Relaxed surfaces of CaTh2La3Al6O18 (P321)

Miller indices refer to the conventional cell with roughly a = 5.3 Å, c = 13.0 Å. A slab's termination, or an adsorbate's site, needn't be the most stable one. Unless it was free, the lattice is the bulk crystal's, which may come from another functional.

A (01-11) slab (18 Al, 3 Ca, 9 La, 54 O and 6 Th atoms), relaxed in r2SCAN with the first 33 atoms held:
90
Lattice="5.3429 0 0 -2.6715 13.8392 0 0 0 28.5145" pbc="T T F"
O 1.208 0.7 11.973
O -0.093 7.693 12.181
La 2.671 7.693 12.181
O 3.88 0.847 12.389
Al 0 2.024 12.556
O 1.457 3.243 12.714
La 0 10.229 12.918
O 2.799 10.321 12.908
O 4.132 3.386 13.116
Al 2.671 4.592 13.281
O 1.253 5.812 13.56
O -0.247 12.845 13.624
Th 2.671 12.848 13.625
O 3.962 5.886 13.769
Al 0 7.18 13.999
O 1.382 8.44 14.286
O 0.255 1.547 14.361
Ca 2.671 1.547 14.361
O -1.289 8.493 14.437
Al 2.671 9.753 14.723
O 1.29 11.047 14.953
Th 0 4.085 15.097
O 2.425 4.089 15.098
O -1.418 11.121 15.162
Al 0 12.341 15.442
O 1.461 13.548 15.606
O 0.128 6.612 15.815
La 2.671 6.704 15.805
O -1.214 13.691 16.009
Al 0 1.07 16.167
O 3.88 2.247 16.334
La 0 9.24 16.542
O 2.579 9.24 16.542
O -0.171 12.898 7.701
O 2.447 6.374 7.842
La 0.088 6.329 7.905
Al 2.693 0.63 8.397
O 4.01 1.774 8.505
La 2.71 8.721 8.52
O 0.127 8.761 8.541
O 1.29 1.621 8.864
Al -0.031 2.927 9.023
O 4.187 4.423 9.066
Th 0.026 11.28 9.144
O 2.394 11.361 9.273
O 1.392 4.181 9.384
Al 2.724 5.575 9.479
O -1.299 6.913 9.926
Ca 2.664 13.753 10.029
O 1.348 6.877 10.143
O 0.297 13.825 10.072
Al -0.002 8.227 10.366
O -1.425 9.455 10.616
Th 2.661 2.55 10.731
O -0.285 2.613 10.804
O 1.254 9.547 10.858
Al 2.674 10.799 11.056
O -1.171 11.967 11.251
O 2.855 5.008 11.401
La 0.011 5.147 11.388
O 1.489 12.144 11.722
Al 0.008 13.346 11.825
O 1.164 2.473 16.697
Al 2.673 3.565 16.892
O 4.165 4.776 16.993
O 0.126 11.823 17.266
O 1.526 5.01 17.447
La 2.676 11.731 17.45
Al -0.001 6.13 17.673
O 3.87 7.332 17.821
O 5.12 0.596 17.923
Th 2.692 0.479 18.044
O 1.164 7.523 18.13
Al 2.64 8.697 18.446
O -1.248 9.898 18.638
Ca -0.011 3.058 18.691
O 2.939 3.102 18.65
O 1.348 10.006 18.806
Al 0.049 11.389 19.217
O -1.347 12.72 19.25
O -0.286 5.547 19.44
O 1.312 12.733 19.385
Th 2.747 5.598 19.509
Al -0.022 0.154 19.701
O 1.362 1.409 19.902
La -0.049 8.435 20.115
O 4.108 1.408 20.245
O 2.836 7.827 20.161
Al 2.72 2.459 20.348
O 2.508 4.041 21.027

A (01-11) slab (18 Al, 3 Ca, 9 La, 54 O and 6 Th atoms), relaxed in r2SCAN with the first 33 atoms held:
90
Lattice="5.3429 0 0 -2.6715 13.8392 0 0 0 28.5238" pbc="T T F"
O 1.461 13.548 11.982
O 0.128 6.612 12.19
La 2.671 6.704 12.181
O -1.214 13.691 12.385
Al 0 1.07 12.543
O 3.88 2.247 12.71
La 0 9.24 12.918
O 2.579 9.24 12.918
O 1.208 2.394 13.125
Al 2.671 3.571 13.292
O 4.129 4.79 13.45
O 0.128 11.868 13.645
La 2.671 11.777 13.654
O 1.461 4.933 13.853
Al 0 6.139 14.018
O -1.418 7.359 14.297
Th 2.671 0.556 14.362
O 5.096 0.552 14.361
O 1.29 7.433 14.506
Al 2.671 8.727 14.736
O -1.289 9.987 15.022
Ca 0 3.094 15.098
O 2.926 3.094 15.098
O 1.382 10.041 15.174
Al 0 11.3 15.46
O -1.381 12.594 15.69
O -0.247 5.636 15.835
Th 2.671 5.632 15.834
O 1.253 12.668 15.899
Al 0 0.049 16.178
O 1.461 1.256 16.343
La 0 8.251 16.542
O 2.799 8.159 16.551
O 2.909 5.428 7.888
La -0.058 5.17 7.963
O 0.891 12.161 8.067
O 1.086 0.551 8.374
O -0.165 7.582 8.52
Al -0.017 13.609 8.482
La 2.702 7.624 8.604
O 3.95 0.823 8.983
O 1.287 3.352 8.953
Al 0.053 1.973 9.068
La 0.034 10.232 9.143
O 2.918 10.392 9.266
O 4.157 3.406 9.375
Al 2.65 4.515 9.526
O 1.269 5.836 9.93
Th 2.544 12.733 9.897
O -0.44 12.841 10.073
O 3.992 5.826 10.235
Al -0.004 7.169 10.376
O 1.396 8.451 10.582
O 0.311 1.667 10.809
O -1.293 8.466 10.802
Ca 2.661 1.593 10.858
Al 2.701 9.761 11.075
O 1.232 11.033 11.216
O 2.404 4.038 11.413
Th 0.005 4.063 11.51
O -1.436 11.079 11.616
Al -0.056 12.342 11.845
O 4.103 1.391 16.757
Al 2.604 2.604 16.917
O 1.204 3.836 16.886
O -0.16 10.836 17.24
O 3.814 3.978 17.492
Al 0.041 5.087 17.676
O 1.545 6.253 17.687
La 2.767 10.655 17.823
La 0.02 13.207 17.995
O -2.478 13.357 18.014
O -1.088 6.488 18.266
Al 2.682 7.556 18.458
O 2.215 2.064 18.644
O 1.229 8.724 18.566
Th -0.195 2.291 18.944
O -1.463 8.86 18.951
O 0.348 4.413 19.375
Ca 2.639 4.697 19.543
O 1.525 11.691 19.662
O -1.204 11.947 19.828
O 3.894 0.369 19.929
Al 2.717 13.1 19.854
Th 0.09 7.702 20.085
O 2.182 6.923 20.175
Al 2.604 1.489 20.326
Al 0.111 10.913 20.428
O 1.022 0.743 20.49
O 3.544 2.909 20.662

A (10-10) slab (18 Al, 3 Ca, 9 La, 54 O and 6 Th atoms), relaxed in r2SCAN with the first 34 atoms held:
90
Lattice="5.3429 0 0 0 13.0427 0 0 0 29.361" pbc="T T F"
O 3.88 0 12.146
O 1.382 6.521 12.287
O 4.053 6.521 12.447
O 1.208 0 12.588
Al 2.671 1.053 13.138
O 0.128 4.288 13.116
La 2.671 4.377 13.138
Al 2.671 7.613 13.138
Th 2.671 10.897 13.138
O 5.096 10.894 13.136
O 4.129 2.149 13.695
O 1.29 8.755 13.788
O 3.924 8.755 14.009
O 1.461 2.149 14.122
Ca 0 0 14.68
O 2.926 0 14.68
Al 0 3.231 14.68
La 0 6.521 14.68
O 2.579 6.521 14.68
Al 0 9.812 14.68
O 1.461 10.894 15.239
O 3.924 4.288 15.352
O 1.29 4.288 15.573
O 4.129 10.894 15.666
Th 2.671 2.146 16.223
O 5.096 2.149 16.225
Al 2.671 5.43 16.223
La 2.671 8.665 16.223
O 0.128 8.755 16.244
Al 2.671 11.99 16.223
O 1.208 0 16.773
O 4.053 6.521 16.914
O 1.382 6.521 17.074
O 3.88 0 17.215
O 5.203 13.031 7.517
O 0.861 6.587 7.781
Al 0.133 8.144 8.131
Th 0.173 11.1 8.43
La 0.043 4.63 8.47
Al 0.018 1.192 8.727
O 3.032 4.609 8.669
O 2.372 11.212 8.665
O 1.252 2.39 9.014
O 3.973 8.696 9.101
O 1.27 8.842 9.42
O 3.968 1.993 9.454
La 2.603 6.636 9.809
Al 2.671 3.283 9.918
Al 2.742 9.881 9.934
Ca 2.697 0.009 10.136
O 0.335 0.081 10.117
O 5.068 6.421 10.096
O 4.254 10.897 10.547
O 1.29 4.35 10.723
O 4.016 4.09 11.069
O 1.53 10.916 11.137
La 5.322 8.643 11.473
O 2.347 2.141 11.591
Th 0.01 2.203 11.599
Al 5.325 5.42 11.584
O 2.862 8.793 11.611
Al 0.032 11.987 11.614
Al 0.032 1.056 17.747
O 2.862 4.25 17.75
Al 5.325 7.622 17.777
Th 0.01 10.84 17.762
O 2.347 10.901 17.77
La 5.322 4.4 17.888
O 1.53 2.127 18.224
O 4.016 8.952 18.292
O 1.29 8.693 18.638
O 4.254 2.146 18.814
O 0.335 12.962 19.244
Ca 2.697 13.034 19.225
O 5.068 6.622 19.265
Al 2.742 3.162 19.427
Al 2.671 9.76 19.443
La 2.603 6.407 19.552
O 1.27 4.201 19.941
O 3.968 11.05 19.907
O 3.973 4.347 20.26
O 1.252 10.652 20.347
Al 0.018 11.851 20.634
O 2.372 1.83 20.696
O 3.032 8.433 20.692
Th 0.173 1.943 20.931
La 0.043 8.413 20.891
Al 0.133 4.898 21.23
O 0.861 6.456 21.58
O 5.203 0.012 21.844

A (01-13) slab (24 Al, 4 Ca, 12 La, 72 O and 8 Th atoms), relaxed in r2SCAN with the first 44 atoms held:
120
Lattice="5.3429 0 0 -2.6715 19.0474 0 0 0 28.1717" pbc="T T F"
O 2.799 11.913 11.91
La 0 11.99 11.859
O 1.457 2.619 12.01
Al 2.671 1.16 12.123
O 1.29 18.833 12.282
O -0.247 9.341 12.429
Th 2.671 9.338 12.429
O -1.418 18.994 12.434
Al 2.671 17.577 12.67
Ca 0 6.744 12.937
O 2.926 6.744 12.937
O 1.382 16.21 12.882
O -1.289 16.326 12.992
Al 0 14.959 13.204
O -0.247 4.147 13.445
Th 2.671 4.151 13.445
O 1.253 13.541 13.44
O -1.381 13.703 13.592
Al 2.671 12.329 13.751
O 1.457 10.869 13.864
La 0 1.499 14.015
O 2.799 1.576 13.964
O -1.21 11.181 14.157
Al 0 9.713 14.282
O 1.208 8.27 14.37
La 0 17.954 14.521
O 2.579 17.954 14.521
O 3.88 8.591 14.672
Al 2.671 7.147 14.761
O 1.461 5.68 14.886
La 2.671 15.362 15.028
O 0.128 15.285 15.078
O 4.129 5.991 15.178
Al 0 4.532 15.292
O 1.29 3.158 15.45
O 3.924 3.319 15.602
Th 0 12.71 15.598
O 2.425 12.714 15.597
Al 2.671 1.902 15.838
O 1.382 0.534 16.051
O 0.255 10.116 16.105
Ca 2.671 10.116 16.105
O 4.053 0.651 16.16
Al 2.671 18.331 16.373
O -0.194 4.5 7.548
O 1.352 1.731 8.122
Al 0.016 2.864 8.083
O 2.424 10.872 8.217
La 0.094 11.045 8.312
O 3.978 1.807 8.437
Al 2.622 0.477 8.541
La 2.715 8.543 8.716
O 0.204 8.568 8.716
O -1.374 18.182 8.757
O 1.341 18.263 8.872
Al 2.686 16.837 9.057
Th 0.062 5.888 9.207
O 2.344 6.009 9.219
O -1.371 15.499 9.285
O 1.318 15.577 9.34
O -1.209 12.771 9.618
Al -0.014 14.278 9.579
Ca 2.661 3.289 9.836
O 0.283 3.423 9.81
O 1.316 12.916 9.757
Al 2.673 11.599 9.912
Th -0.008 0.698 10.205
O 2.451 0.823 10.332
O -1.417 10.144 10.253
O 1.257 10.355 10.513
Al 0.012 8.916 10.593
O 4.118 7.503 10.67
La -0.012 17.174 10.707
O 2.75 17.253 10.844
O 1.491 7.837 11.011
Al 2.67 6.334 11.096
O 3.86 4.884 11.183
La 2.658 14.559 11.21
O -0.099 14.53 11.387
O 1.204 5.224 11.526
Al -0.006 3.776 11.612
O 4.143 2.311 11.743
O 2.421 7.55 16.618
O -1.445 16.873 16.572
Th -0.013 7.399 16.682
O 1.225 17.123 16.69
Al 0.019 15.707 16.924
O -1.175 14.212 17.001
O 0.172 4.924 17.108
O 1.518 14.626 17.251
Al 2.644 13.123 17.443
La 2.613 5.005 17.635
O -1.527 11.654 17.557
O 2.552 2.241 17.695
La -0.025 2.482 17.742
O 1.095 12.11 17.748
Al 0.054 10.533 17.93
O -1.076 9.065 18.067
O -2.525 18.562 18.194
La 0.008 18.723 18.175
O 1.648 9.632 18.27
Al 2.658 8.073 18.492
O 3.852 6.684 18.678
O 1.177 7.035 18.743
O -0.247 16.027 18.785
Th 2.772 16.036 18.845
Ca -0.058 13.47 19.153
O 2.891 13.593 19.278
O 3.948 3.696 19.435
O 1.314 3.698 19.509
Al 2.631 2.412 19.556
O 3.961 1.102 19.686
Th 2.86 10.917 19.722
O -0.282 11.012 19.774
Al 0.008 0.079 19.927
O 1.435 1.061 19.906
Al -0.061 4.543 20.303
La -0.211 7.796 20.311
O 2.931 8.762 20.325
O 2.514 17.464 20.452

A (11-20) slab (24 Al, 4 Ca, 12 La, 72 O and 8 Th atoms), relaxed in r2SCAN with the first 48 atoms held:
120
Lattice="9.2542 0 0 0 13.0427 0 0 0 26.2343" pbc="T T F"
O 7.71 2.149 11.534
O 1.545 10.894 11.534
O 4.627 6.521 11.688
Ca 0 0 11.781
Al 6.169 1.053 11.781
Th 3.085 2.146 11.781
Al 0 3.231 11.781
La 6.169 4.377 11.781
Al 3.085 5.43 11.781
La 0 6.521 11.781
Al 6.169 7.613 11.781
La 3.085 8.665 11.781
Al 0 9.812 11.781
Th 6.169 10.897 11.781
Al 3.085 11.99 11.781
O 1.564 4.288 11.909
O 7.69 8.755 11.909
O 4.627 0 12.036
O 2.093 0 12.989
O 7.161 0 12.989
O 3.956 4.288 13.034
O 5.298 8.755 13.034
O 8.361 4.288 13.071
O 0.893 8.755 13.071
O 0.559 2.149 13.242
O 5.613 2.149 13.238
O 2.394 6.521 13.163
O 6.86 6.521 13.163
O 3.641 10.894 13.238
O 8.696 10.894 13.242
O 3.082 2.149 14.206
O 6.172 10.894 14.206
O 0 6.521 14.36
Ca 4.627 0 14.452
Al 1.542 1.053 14.452
Th 7.712 2.146 14.452
Al 4.627 3.231 14.452
La 1.542 4.377 14.452
Al 7.712 5.43 14.452
La 4.627 6.521 14.452
Al 1.542 7.613 14.452
La 7.712 8.665 14.452
Al 4.627 9.812 14.452
Th 1.542 10.897 14.452
Al 7.712 11.99 14.452
O 6.191 4.288 14.58
O 3.063 8.755 14.58
O 0 0 14.707
O 2.57 6.28 8.048
O 6.685 6.762 8.048
O 0.494 2.328 8.139
O 8.76 10.715 8.139
O 5.707 1.916 8.16
O 3.547 11.126 8.16
Ca 4.627 0 8.945
La 1.467 4.406 8.87
La 7.787 8.636 8.87
O 3.071 2.191 8.968
O 0 6.521 9.012
O 6.183 10.852 8.968
Th 7.704 2.216 9.064
Al 7.624 5.555 9.069
La 4.627 6.521 9.055
Al 1.631 7.488 9.069
Th 1.55 10.826 9.064
O 0 0 9.22
Al 1.47 1.229 9.221
Al 4.692 3.035 9.192
O 6.123 4.291 9.218
O 3.131 8.752 9.218
Al 4.562 10.008 9.192
Al 7.784 11.814 9.221
O 6.728 0.034 10.19
O 2.526 13.009 10.19
O 8.604 4.242 10.298
O 3.714 4.346 10.273
O 5.54 8.697 10.273
O 0.65 8.801 10.298
O 7.08 6.442 10.62
O 2.174 6.6 10.62
O 1.002 2.065 10.739
O 5.165 2.215 10.737
O 4.089 10.828 10.737
O 8.252 10.978 10.739
O 6.708 0.096 15.465
O 8.574 4.175 15.549
O 0.68 8.868 15.549
O 2.546 12.947 15.465
O 3.694 4.365 15.606
O 5.56 8.678 15.606
O 2.224 6.543 15.875
O 7.03 6.499 15.875
O 0.959 2.115 15.971
O 8.295 10.928 15.971
O 5.226 2.208 16.056
O 4.028 10.835 16.056
O 7.734 2.068 16.95
O 1.52 10.974 16.95
Al 6.273 0.857 17.015
Al 9.15 3.371 17.04
Al 0.104 9.672 17.04
Al 2.981 12.186 17.015
Ca 0 0 17.14
Al 3.098 5.326 17.137
O 4.627 6.521 17.061
Al 6.156 7.716 17.137
Th 3.077 2.213 17.192
O 1.538 4.219 17.241
O 7.716 8.824 17.241
Th 6.177 10.83 17.192
O 4.627 0 17.325
La 6.189 4.474 17.256
La 3.065 8.569 17.256
La 0 6.521 17.789
O 2.125 0.397 18.044
O 7.129 12.646 18.044
O 4.019 3.999 18.154
O 8.298 4.411 18.223
O 0.956 8.632 18.223
O 5.236 9.043 18.154

A (10-14) slab (24 Al, 4 Ca, 12 La, 72 O and 8 Th atoms), relaxed in r2SCAN with the first 48 atoms held:
120
Lattice="5.3429 0 0 0 22.6423 0 0 0 26.2594" pbc="T T F"
O 0.128 18.826 11.736
Al 0 1.864 11.801
La 2.671 3.731 11.773
Al 0 5.652 11.821
Th 2.671 7.538 11.82
O 5.096 7.538 11.816
Al 0 9.428 11.825
O 0.255 11.295 11.797
Ca 2.671 11.295 11.797
Al 0 13.163 11.769
Th 2.671 15.053 11.774
O 5.096 15.053 11.778
Al 0 16.939 11.773
La 2.671 18.86 11.821
Al 0 20.727 11.793
La 2.671 22.616 11.797
O 5.25 22.616 11.797
O 0.128 3.765 11.859
O 1.461 5.819 13.028
O 3.88 9.585 13.003
O 1.457 13.339 12.986
O 3.924 16.999 13.023
O 3.962 1.991 13.109
O 1.382 20.791 13.084
O 1.253 1.81 13.236
O 4.132 12.99 13.232
O 1.29 16.818 13.151
O 4.053 20.66 13.176
O 4.129 5.469 13.274
O 1.208 9.224 13.257
Al 2.671 9.38 14.435
Th 0 11.271 14.439
O 2.425 11.271 14.443
Al 2.671 13.157 14.438
O 2.799 15.044 14.401
La 0 22.591 14.438
Al 2.671 1.87 14.487
Th 0 3.755 14.485
O 2.425 3.755 14.481
Al 2.671 5.646 14.49
Ca 0 7.513 14.462
O 2.926 7.513 14.462
La 0 15.078 14.487
Al 2.671 16.945 14.459
La 0 18.834 14.462
O 2.579 18.834 14.462
Al 2.671 20.724 14.466
O 2.799 22.625 14.524
O 1.022 1.854 8.105
O 4.338 5.632 8.132
O 1.004 9.503 8.135
O 4.322 20.575 8.065
O 4.36 13.046 8.194
O 0.935 17.004 8.176
La 0.05 22.53 8.93
La 0.02 3.75 9.028
La 5.303 7.611 8.973
Th 0.041 18.872 9.039
O 2.82 0.028 9.123
O 2.604 3.787 9.089
Al 2.543 9.462 9.15
Th 0.007 11.32 9.1
O 2.815 15.079 9.125
Ca 5.275 15.094 9.064
Al 2.786 20.717 9.079
Al 2.475 1.863 9.208
Al 2.884 5.643 9.217
O 2.717 7.519 9.19
O 2.462 11.383 9.172
Al 2.859 13.21 9.24
Al 2.455 16.897 9.19
O 2.612 18.765 9.157
O 1.175 13.382 10.222
O 4.142 17.029 10.24
O 4.099 2.011 10.291
O 1.217 5.719 10.28
O 4.158 9.545 10.288
O 1.236 20.76 10.34
O 3.878 20.649 10.615
O 1.471 1.822 10.695
O 1.523 9.252 10.713
O 1.51 16.785 10.717
O 3.824 5.606 10.752
O 3.798 13.082 10.762
O 4.182 2.024 15.542
O 1.127 5.726 15.497
O 4.195 9.556 15.547
O 1.153 13.202 15.507
O 4.143 16.986 15.564
O 1.206 20.802 15.644
O 3.908 20.691 15.92
O 1.47 1.779 16.02
O 3.846 5.426 16.037
O 1.487 9.263 15.972
O 3.888 13.089 15.98
O 1.427 16.797 15.968
Al 0.188 5.599 17.019
Al 0.212 13.165 17.043
O 5.283 0.043 17.103
Al 5.126 1.911 17.07
O 0.144 3.729 17.134
O 5.133 7.425 17.087
Al 5.214 9.347 17.11
O 0.045 11.29 17.07
Al 5.146 16.946 17.051
O 0.149 18.78 17.137
Ca 2.604 3.715 17.195
Th 2.678 7.488 17.16
O 5.276 15.021 17.17
La 2.692 15.059 17.231
Al 0.114 20.733 17.181
Th 2.712 22.579 17.22
La 2.632 11.197 17.286
La 2.721 18.92 17.33
O 3.606 1.805 18.083
O 1.688 5.763 18.065
O 3.675 9.306 18.124
O 1.666 13.176 18.128
O 3.694 16.954 18.155
O 1.651 20.875 18.194

A (11-22) slab (30 Al, 5 Ca, 15 La, 90 O and 10 Th atoms), relaxed in r2SCAN with the first 54 atoms held:
150
Lattice="9.2542 0 0 0 14.0946 0 0 0 28.5848" pbc="T T F"
O 0 3.032 12.145
La 4.627 2.997 12.23
Ca 0 10.044 12.23
O 8.583 0.455 12.543
O 4.627 9.947 12.466
O 3.734 0.44 12.578
Al 1.542 4.007 12.644
Al 6.169 11.018 12.63
O 3.641 7.503 12.764
O 8.696 7.502 12.768
O 7.71 12.126 12.817
La 7.712 4.981 13.043
Th 3.085 12.029 13.044
O 3.063 5.015 13.196
O 2.093 9.586 13.349
O 7.161 9.586 13.349
O 2.233 2.473 13.509
O 7.021 2.473 13.509
Al 4.627 6.041 13.478
Al 0 13.034 13.455
O 6.172 7.136 13.66
La 6.169 0 13.89
Th 1.542 7.046 13.889
O 1.564 13.963 13.974
O 0.671 4.589 14.237
Al 3.085 0.974 14.289
O 5.52 4.574 14.271
Al 7.712 8.057 14.303
O 0.559 11.479 14.397
O 5.613 11.48 14.393
O 4.627 2.019 14.617
La 0 1.984 14.702
Ca 4.627 9.031 14.702
O 0 8.935 14.938
O 3.956 13.536 15.015
O 8.361 13.522 15.05
Al 6.169 2.994 15.116
Al 1.542 10.006 15.102
O 4.068 6.489 15.24
O 8.268 6.49 15.236
O 3.082 11.113 15.289
La 3.085 3.968 15.515
Th 7.712 11.017 15.516
O 7.69 4.002 15.668
O 2.534 8.573 15.821
O 6.72 8.573 15.821
Al 0 5.029 15.95
Al 4.627 12.021 15.927
O 2.394 1.46 15.981
O 6.86 1.46 15.981
O 1.545 6.124 16.132
Th 6.169 6.033 16.361
O 6.191 12.95 16.446
La 1.542 13.082 16.362
O 8.775 9.127 7.974
La 7.648 7.009 8.212
O 3.154 7.482 8.218
O 3.504 10.024 8.239
Al 0.136 0.91 8.547
O 7.255 4.477 8.642
Al 4.515 8.561 8.63
O 6.21 9.125 8.64
O 2.2 4.376 8.727
Th 1.576 9.018 8.889
La 6.249 2.121 8.974
O 1.539 1.905 9.147
O 0.455 6.676 9.228
O 5.614 6.655 9.363
Al 7.776 9.868 9.355
Al 3.027 2.971 9.469
O 5.739 13.425 9.528
O 4.676 3.956 9.586
O 0.533 13.511 9.602
La 0.122 4.069 9.655
O 9.233 10.991 9.826
Ca 4.556 11.302 9.765
O 4.075 1.535 10.038
O 8.285 1.493 10.087
Al 6.182 4.997 10.103
La 3.144 5.985 10.051
Al 1.451 12.094 10.312
O 4.123 8.555 10.398
O 8.155 8.501 10.468
O 3.045 13.044 10.514
Th 7.634 13.055 10.599
O 6.741 10.762 10.688
O 7.667 6.004 10.828
O 2.426 10.594 10.838
Al 4.595 14.052 10.888
Al 0 7.035 11.011
O 6.792 3.452 11.076
O 1.545 8.122 11.144
O 2.473 3.39 11.152
La 1.581 0.98 11.366
Th 6.091 7.969 11.437
O 6.186 0.875 11.552
O 0.912 5.556 11.736
O 5.264 5.579 11.738
Al 7.718 1.999 11.815
Al 3.061 9.051 11.827
O 0.935 12.431 11.998
O 5.193 12.504 11.999
O 0.918 3.529 16.615
O 5.32 3.598 16.641
Al 3.103 7.087 16.789
Al 7.701 14.046 16.767
O 1.031 10.526 16.909
O 5.178 10.521 16.961
O 9.243 1.038 17.071
Ca 0.071 8.12 17.142
La 4.586 0.976 17.245
O 3.675 12.701 17.391
O 4.645 7.913 17.488
O 8.63 12.572 17.476
Al 6.18 9.011 17.56
O 7.772 10.121 17.614
Al 1.544 1.99 17.703
O 3.725 5.428 17.719
O 8.66 5.314 17.821
La 7.746 2.951 18.024
O 7.237 7.519 18.022
O 3.096 3.025 18.112
O 2.018 7.489 18.176
Al 4.725 3.939 18.306
Th 3.056 9.971 18.431
Al 0.015 11.002 18.448
O 7.091 0.401 18.491
O 2.084 0.415 18.568
O 6.185 5.098 18.669
Th 1.574 4.917 18.823
La 6.084 11.971 18.899
O 1.5 12.068 19.018
O 5.546 2.513 19.068
O 0.56 2.761 19.111
Al 3.128 13.043 19.096
Al 7.612 6.225 19.199
O 0.535 9.358 19.317
O 5.899 9.488 19.357
O 4.609 14.073 19.466
La 9.167 13.876 19.594
O 3.935 11.548 19.707
Ca 4.592 7.093 19.827
O 9.223 6.857 19.889
Al 1.606 7.695 19.914
O 8.18 11.485 19.906
Al 6.002 1.01 20.062
O 3.017 8.736 20.218
O 2.482 6.091 20.367
Th 7.776 8.979 20.394
O 6.749 7.042 20.58
